Relaxed crystal structures

Ca2VO4 (Cmce), relaxed in r2SCAN+U:
{"group": "Cmce", "cell": {"a": 5.381, "b": 11.41, "c": 5.508}, "sites": [["Ca", "8f", 0, 0.3587, 0.0164], ["V", "4a", 0, 0, 0], ["O", "8e", 0.25, 0.0188, 0.25], ["O", "8f", 0, 0.1629, 0.9438]]}

La2MgVO6 (P21/c), relaxed in r2SCAN+U:
{"group": "P2_1/c", "cell": {"a": 7.722, "b": 5.571, "c": 5.606, "beta": 90.01}, "sites": [["La", "4e", 0.262, 0.9877, 0.0298], ["V", "2c", 0, 0, 0.5], ["Mg", "2d", 0.5, 0, 0.5], ["O", "4e", 0.2314, 0.0717, 0.489], ["O", "4e", 0.0432, 0.7241, 0.2767], ["O", "4e", 0.4623, 0.7109, 0.2899]]}

Ac2MgVO6 (Pmna), relaxed in r2SCAN+U:
{"group": "Pmna", "cell": {"a": 5.654, "b": 7.794, "c": 5.681}, "sites": [["Mg", "2a", 0, 0, 0], ["Ac", "4h", 0, 0.2373, 0.494], ["V", "2d", 0, 0.5, 0], ["O", "4g", 0.25, 0.0253, 0.25], ["O", "4g", 0.25, 0.4704, 0.25], ["O", "4h", 0, 0.2683, 0.9519]]}

Ac2MgVO6 (Pmna), relaxed in PBE+U:
{"group": "Pmna", "cell": {"a": 5.7, "b": 7.864, "c": 5.735}, "sites": [["Mg", "2a", 0, 0, 0], ["Ac", "4h", 0, 0.2376, 0.4909], ["V", "2d", 0, 0.5, 0], ["O", "4g", 0.25, 0.0318, 0.25], ["O", "4g", 0.25, 0.4622, 0.25], ["O", "4h", 0, 0.27, 0.9399]]}
